Relaxed structures from a DFT study of CH3F adsorbed on bare α-Al2O3(0001)

They can include metastable forms and reference structures, such as a clean host or a free molecule. Learned potentials proposed many of the starting structures, and made any amorphous part.

A slab (Al56CFH3O84), relaxed in r2SCAN+rVV10 with the first 35 atoms held:
145
Lattice="12.5758 0 0 -6.2879 10.891 0 0 0 24" pbc="T T F"
Al 0.001 0 5
Al 8.085 1.556 5
Al 3.594 3.112 5
Al -0.897 4.668 5
Al 7.187 6.224 5
Al 2.696 7.78 5
Al -1.796 9.335 5
O 11.002 0.59 5.137
O 1.299 1.069 5.137
O 3.871 1.453 5.137
O 6.511 2.146 5.137
O 9.383 2.625 5.137
O -0.621 3.009 5.137
O 2.019 3.702 5.137
O 4.892 4.181 5.137
O 7.464 4.565 5.137
O -2.472 5.258 5.137
O 0.401 5.737 5.137
O 2.972 6.121 5.137
O 5.612 6.814 5.137
O -4.091 7.293 5.137
O -1.519 7.677 5.137
O 1.121 8.369 5.137
O 3.994 8.848 5.137
O 6.565 9.233 5.137
O -3.37 9.925 5.137
O -0.498 10.404 5.137
O 2.074 10.789 5.137
Al 5.391 1.038 6.002
Al 0.899 2.594 6.002
Al 8.984 4.149 6.002
Al 4.492 5.705 6.002
Al 0.001 7.261 6.002
Al -4.49 8.817 6.002
Al 3.594 10.373 6.002
Al 2.695 0.521 6.284
Al 10.782 2.074 6.284
Al 6.288 3.631 6.284
Al 1.797 5.185 6.284
Al -2.694 6.743 6.284
Al 5.391 8.299 6.284
Al 0.899 9.854 6.284
O 4.278 0.061 7.282
O 6.793 0.56 7.283
O 9.592 0.936 7.285
O -0.217 1.618 7.279
O 2.302 2.116 7.278
O 5.103 2.49 7.282
O 7.87 3.174 7.284
O 10.38 3.675 7.278
O 0.612 4.047 7.279
O 3.383 4.733 7.278
O 5.897 5.229 7.283
O 8.694 5.602 7.283
O -1.115 6.283 7.284
O 1.402 6.785 7.282
O 4.205 7.159 7.283
O 6.972 7.841 7.281
O -3.087 8.339 7.283
O -0.288 8.712 7.282
O 2.48 9.398 7.284
O 4.996 9.897 7.282
O -4.777 10.265 7.277
Al 0.007 0.003 8.175
Al 8.082 1.557 8.18
Al 3.59 3.115 8.175
Al -0.896 4.661 8.175
Al 7.188 6.228 8.178
Al 2.696 7.778 8.178
Al -1.796 9.336 8.178
Al 5.387 1.038 8.582
Al 0.901 2.593 8.605
Al 8.983 4.15 8.572
Al 4.493 5.705 8.583
Al 0 7.257 8.579
Al -4.49 8.819 8.582
Al 3.597 10.374 8.578
O 8.38 0.105 9.487
O 11.171 0.477 9.48
O 1.115 0.96 9.459
O 3.882 1.659 9.478
O 6.683 2.029 9.478
O 9.2 2.542 9.491
O -0.624 3.225 9.456
O 2.207 3.596 9.46
O 4.71 4.091 9.48
O 7.483 4.768 9.488
O -2.311 5.14 9.491
O 0.214 5.644 9.481
O 2.986 6.327 9.482
O 5.787 6.7 9.48
O 8.3 7.202 9.479
O -1.504 7.88 9.484
O 1.291 8.252 9.481
O 3.809 8.761 9.483
O 6.579 9.438 9.48
O -3.198 9.811 9.482
O -0.682 10.312 9.479
Al 2.686 0.533 10.478
Al 10.802 2.079 10.473
Al 6.28 3.628 10.478
Al 1.793 5.166 10.48
Al -2.693 6.743 10.481
Al 5.394 8.305 10.477
Al 0.896 9.853 10.478
Al 0.01 0.019 10.755
Al 8.088 1.556 10.765
Al 3.577 3.109 10.756
Al -0.881 4.652 10.755
Al 7.184 6.23 10.761
Al 2.694 7.772 10.76
Al -1.799 9.341 10.759
O 6.964 0.448 11.625
O 9.614 1.145 11.632
O -0.379 1.547 11.603
O 2.46 2.008 11.613
O 5.105 2.698 11.621
O 7.679 3.078 11.622
O -2.014 3.559 11.633
O 0.628 4.224 11.61
Al 8.979 4.154 11.645
O 3.192 4.633 11.629
O 6.067 5.117 11.623
O 8.705 5.817 11.623
O -1.294 6.18 11.627
O 1.575 6.662 11.624
O 4.217 7.366 11.623
O 6.786 7.752 11.625
O -2.914 8.228 11.625
O -0.279 8.921 11.622
O 2.293 9.3 11.62
O 5.177 9.792 11.62
O -4.768 10.482 11.63
O -2.199 10.863 11.624
Al 5.388 1.04 11.747
Al 4.49 5.704 11.742
Al 0 7.26 11.717
Al -4.49 8.822 11.74
Al 3.594 10.37 11.704
Al 0.914 2.588 12.016
H -1.282 2.369 13.829
F 0.748 2.597 13.898
H -0.68 4.02 14.21
C -0.574 2.958 14.405
H -0.537 2.709 15.459

A slab (Al56CFH3O84), relaxed in r2SCAN+rVV10 with the first 35 atoms held:
145
Lattice="12.5758 0 0 -6.2879 10.891 0 0 0 24" pbc="T T F"
Al 0.001 0 5
Al 8.085 1.556 5
Al 3.594 3.112 5
Al -0.897 4.668 5
Al 7.187 6.224 5
Al 2.696 7.78 5
Al -1.796 9.335 5
O 11.002 0.59 5.137
O 1.299 1.069 5.137
O 3.871 1.453 5.137
O 6.511 2.146 5.137
O 9.383 2.625 5.137
O -0.621 3.009 5.137
O 2.019 3.702 5.137
O 4.892 4.181 5.137
O 7.464 4.565 5.137
O -2.472 5.258 5.137
O 0.401 5.737 5.137
O 2.972 6.121 5.137
O 5.612 6.814 5.137
O -4.091 7.293 5.137
O -1.519 7.677 5.137
O 1.121 8.369 5.137
O 3.994 8.848 5.137
O 6.565 9.233 5.137
O -3.37 9.925 5.137
O -0.498 10.404 5.137
O 2.074 10.789 5.137
Al 5.391 1.038 6.002
Al 0.899 2.594 6.002
Al 8.984 4.149 6.002
Al 4.492 5.705 6.002
Al 0.001 7.261 6.002
Al -4.49 8.817 6.002
Al 3.594 10.373 6.002
Al 2.697 0.519 6.284
Al 10.78 2.074 6.284
Al 6.288 3.629 6.284
Al 1.797 5.186 6.284
Al -2.693 6.743 6.284
Al 5.391 8.299 6.284
Al 0.898 9.855 6.284
O 4.276 0.062 7.278
O 6.793 0.56 7.278
O 9.593 0.937 7.284
O -0.216 1.618 7.282
O 2.296 2.118 7.277
O 5.103 2.493 7.279
O 7.875 3.177 7.279
O 10.386 3.673 7.283
O 0.611 4.046 7.281
O 3.379 4.729 7.282
O 5.897 5.23 7.284
O 8.696 5.602 7.284
O -1.113 6.283 7.283
O 1.405 6.783 7.284
O 4.205 7.157 7.284
O 6.97 7.841 7.284
O -3.089 8.34 7.282
O -0.286 8.707 7.277
O 2.481 9.398 7.281
O 4.995 9.897 7.282
O -4.78 10.269 7.282
Al 0 0.001 8.178
Al 8.079 1.558 8.175
Al 3.592 3.105 8.173
Al -0.894 4.666 8.178
Al 7.19 6.226 8.18
Al 2.695 7.782 8.178
Al -1.791 9.337 8.175
Al 5.39 1.036 8.605
Al 0.9 2.592 8.581
Al 8.985 4.149 8.573
Al 4.492 5.703 8.574
Al 0.001 7.261 8.583
Al -4.488 8.82 8.582
Al 3.591 10.376 8.582
O 8.374 0.106 9.478
O 11.173 0.477 9.48
O 1.115 0.978 9.483
O 3.867 1.668 9.457
O 6.7 2.042 9.456
O 9.199 2.546 9.493
O -0.606 3.215 9.479
O 2.189 3.587 9.48
O 4.709 4.094 9.48
O 7.483 4.765 9.491
O -2.304 5.141 9.487
O 0.216 5.643 9.48
O 2.991 6.323 9.486
O 5.78 6.693 9.489
O 8.297 7.201 9.479
O -1.506 7.879 9.48
O 1.294 8.255 9.481
O 3.808 8.759 9.479
O 6.578 9.439 9.48
O -3.198 9.812 9.479
O -0.683 10.294 9.459
Al 2.715 0.521 10.48
Al 10.78 2.072 10.48
Al 6.281 3.609 10.469
Al 1.8 5.181 10.479
Al -2.69 6.751 10.478
Al 5.39 8.303 10.479
Al 0.885 9.868 10.479
Al 0.007 0.001 10.759
Al 8.064 1.548 10.758
Al 3.604 3.094 10.752
Al -0.891 4.668 10.761
Al 7.187 6.221 10.766
Al 2.69 7.787 10.76
Al -1.789 9.352 10.757
O 6.937 0.454 11.606
O 9.595 1.143 11.623
O -0.399 1.522 11.625
O 2.481 2.002 11.633
O 5.122 2.666 11.592
O 7.68 3.075 11.642
O -2.008 3.556 11.622
O 0.627 4.251 11.626
O 3.199 4.623 11.622
O 6.068 5.104 11.63
O 8.71 5.812 11.622
O -1.295 6.191 11.623
O 1.578 6.669 11.623
O 4.214 7.371 11.62
O 6.788 7.749 11.624
O -2.909 8.233 11.621
O -0.276 8.922 11.628
O 2.29 9.31 11.624
O 5.17 9.787 11.623
O -4.762 10.478 11.624
O -2.18 10.872 11.614
Al 0.902 2.59 11.733
Al 8.99 4.147 11.656
Al 4.49 5.708 11.674
Al 0.002 7.263 11.744
Al -4.486 8.818 11.745
Al 3.592 10.376 11.74
Al 5.385 1.03 12.021
H 6.54 2.977 13.679
F 5.442 1.254 13.897
C 5.846 2.565 14.407
H 4.93 3.143 14.47
H 6.287 2.35 15.374

A slab (Al56CFH3O84), relaxed in r2SCAN+rVV10 with the first 35 atoms held:
145
Lattice="12.5758 0 0 -6.2879 10.891 0 0 0 24" pbc="T T F"
Al 0.001 0 5
Al 8.085 1.556 5
Al 3.594 3.112 5
Al -0.897 4.668 5
Al 7.187 6.224 5
Al 2.696 7.78 5
Al -1.796 9.335 5
O 11.002 0.59 5.137
O 1.299 1.069 5.137
O 3.871 1.453 5.137
O 6.511 2.146 5.137
O 9.383 2.625 5.137
O -0.621 3.009 5.137
O 2.019 3.702 5.137
O 4.892 4.181 5.137
O 7.464 4.565 5.137
O -2.472 5.258 5.137
O 0.401 5.737 5.137
O 2.972 6.121 5.137
O 5.612 6.814 5.137
O -4.091 7.293 5.137
O -1.519 7.677 5.137
O 1.121 8.369 5.137
O 3.994 8.848 5.137
O 6.565 9.233 5.137
O -3.37 9.925 5.137
O -0.498 10.404 5.137
O 2.074 10.789 5.137
Al 5.391 1.038 6.002
Al 0.899 2.594 6.002
Al 8.984 4.149 6.002
Al 4.492 5.705 6.002
Al 0.001 7.261 6.002
Al -4.49 8.817 6.002
Al 3.594 10.373 6.002
Al 2.696 0.519 6.283
Al 10.779 2.074 6.284
Al 6.289 3.63 6.284
Al 1.797 5.187 6.284
Al -2.693 6.742 6.284
Al 5.389 8.3 6.284
Al 0.901 9.854 6.284
O 4.274 0.061 7.284
O 6.787 0.563 7.277
O 9.594 0.936 7.278
O -0.211 1.622 7.277
O 2.301 2.117 7.281
O 5.1 2.492 7.283
O 7.87 3.174 7.282
O 10.386 3.674 7.282
O 0.611 4.047 7.282
O 3.379 4.729 7.283
O 5.894 5.228 7.284
O 8.696 5.603 7.284
O -1.112 6.286 7.282
O 1.406 6.784 7.284
O 4.205 7.152 7.279
O 6.972 7.839 7.285
O -3.089 8.341 7.284
O -0.287 8.713 7.282
O 2.479 9.398 7.278
O 4.998 9.894 7.279
O -4.779 10.269 7.282
Al -0.004 0.006 8.172
Al 8.085 1.551 8.175
Al 3.591 3.11 8.178
Al -0.897 4.669 8.178
Al 7.187 6.221 8.18
Al 2.701 7.785 8.175
Al -1.793 9.335 8.178
Al 5.391 1.038 8.583
Al 0.897 2.594 8.581
Al 8.985 4.146 8.582
Al 4.491 5.704 8.574
Al 0.005 7.262 8.582
Al -4.492 8.819 8.573
Al 3.593 10.375 8.605
O 8.359 0.114 9.459
O 11.19 0.487 9.456
O 1.115 0.98 9.48
O 3.881 1.661 9.48
O 6.679 2.034 9.48
O 9.199 2.533 9.479
O -0.607 3.214 9.484
O 2.19 3.587 9.479
O 4.707 4.094 9.486
O 7.478 4.774 9.479
O -2.299 5.144 9.48
O 0.217 5.646 9.48
O 2.996 6.321 9.493
O 5.776 6.697 9.49
O 8.297 7.208 9.49
O -1.504 7.883 9.478
O 1.296 8.255 9.478
O 3.809 8.737 9.456
O 6.582 9.435 9.48
O -3.205 9.808 9.486
O -0.683 10.312 9.481
Al 2.69 0.52 10.479
Al 10.772 2.058 10.48
Al 6.294 3.624 10.478
Al 1.796 5.189 10.48
Al -2.689 6.741 10.479
Al 5.376 8.316 10.469
Al 0.919 9.86 10.478
Al 12.557 0.002 10.751
Al 8.096 1.543 10.757
Al 3.591 3.108 10.761
Al -0.899 4.663 10.759
Al 7.185 6.225 10.766
Al 2.7 7.803 10.759
Al -1.785 9.337 10.76
O 6.968 0.448 11.628
O 9.608 1.122 11.614
O -0.404 1.52 11.633
O 2.471 2.002 11.626
O 5.113 2.696 11.623
O 7.688 3.072 11.621
O -2.018 3.554 11.624
O 0.621 4.255 11.625
O 3.187 4.631 11.622
O 6.069 5.112 11.623
O 8.707 5.807 11.624
O -1.294 6.19 11.623
O 1.583 6.68 11.623
O 4.215 7.373 11.643
O 6.777 7.754 11.63
O -2.908 8.226 11.62
O -0.267 8.922 11.624
O 2.315 9.326 11.607
O 5.138 9.792 11.59
O -4.781 10.479 11.622
O -2.198 10.859 11.623
Al 5.392 1.036 11.744
Al 0.895 2.593 11.731
Al 8.983 4.146 11.745
Al 4.488 5.702 11.66
Al 0.004 7.262 11.741
Al -4.487 8.818 11.669
Al 3.591 10.382 12.02
H 4.747 8.432 13.705
F 3.764 10.225 13.897
C 4.734 9.257 14.412
H 5.681 9.785 14.438
H 4.355 9 15.395
